Relaxed point defects in W7K2N12 (P-31m)

Each is one defect in a periodic cell, named by the atoms that it adds and removes. Nearby atoms may have rearranged, and its site needn't be the most stable one. Unless it was free, the lattice is the bulk crystal's, which may come from another functional.

One N vacancy (K8N47W28), relaxed in r2SCAN:
83
Lattice="-10.1024 0 0 5.0512 -8.7489 0 0 0 11.6717" pbc="T T T"
N 1.781 -5.782 1.242
N -5.914 -4.357 1.238
N -0.862 -4.392 1.238
N -3.27 -2.967 1.242
N -3.395 0 1.235
N -5.739 -7.392 1.259
N -0.752 -7.385 1.296
N -3.282 -5.778 1.252
N -8.334 -2.971 1.252
N -5.803 -1.364 1.296
N -0.688 -1.357 1.259
W 0.953 -7.25 2.522
W -4.131 -7.139 2.548
W -1.607 -5.878 2.523
W -6.669 -5.84 2.535
W 0.854 -4.407 2.527
W -4.197 -4.342 2.527
W -6.658 -2.871 2.523
W -1.618 -2.909 2.535
W 0.92 -1.61 2.548
W -4.098 -1.499 2.522
W -1.651 0 2.539
W -6.564 0 2.646
N -8.419 0 3.29
N -5.796 -7.294 3.705
N -3.346 -5.791 3.728
N 1.772 -5.804 3.704
N -0.828 -4.403 3.69
N -5.879 -4.346 3.69
N 1.706 -2.958 3.728
N -3.279 -2.945 3.704
N -0.745 -1.455 3.705
N -3.284 0 3.685
N -0.719 -7.327 3.753
N -5.77 -1.422 3.753
K 2.549 -7.293 5.842
K -2.503 -1.456 5.842
K -2.51 -7.268 5.901
K -5.058 -5.803 5.859
K 0.047 -5.823 5.851
K -5.004 -2.926 5.851
K -0.007 -2.946 5.859
K -7.561 -1.481 5.901
N -4.219 -7.313 7.995
N 0.817 -7.304 7.987
N -6.748 -5.79 7.989
N -1.703 -5.803 8.002
N -4.168 -4.381 8.004
N 0.883 -4.368 8.004
N -1.697 -2.959 7.989
N -6.754 -2.946 8.002
N -9.271 -1.436 7.995
N -4.234 -1.445 7.987
N -6.717 0 8.009
N -1.663 0 7.986
W -5.92 -7.238 9.135
W -0.868 -1.51 9.135
W -3.355 0 9.124
W -0.871 -7.254 9.167
W -3.388 -5.878 9.171
W 1.663 -5.872 9.156
W -5.831 -4.369 9.161
W -0.78 -4.38 9.161
W -8.439 -2.871 9.171
W -3.388 -2.877 9.156
W -5.922 -1.495 9.167
W -8.385 0 9.166
N 0.817 -7.334 10.446
N -6.758 -5.77 10.433
N -1.706 -5.776 10.447
N -4.112 -4.374 10.449
N 0.939 -4.375 10.449
N -6.757 -2.973 10.447
N -1.706 -2.979 10.433
N -4.234 -1.415 10.446
N -1.719 0 10.424
N -4.265 -7.36 10.462
N 0.787 -1.389 10.462
N -6.678 0 10.473
W -0.222 0 11.506
W -5.007 0 11.6
W -7.519 -4.385 11.667
W -2.468 -4.364 11.667
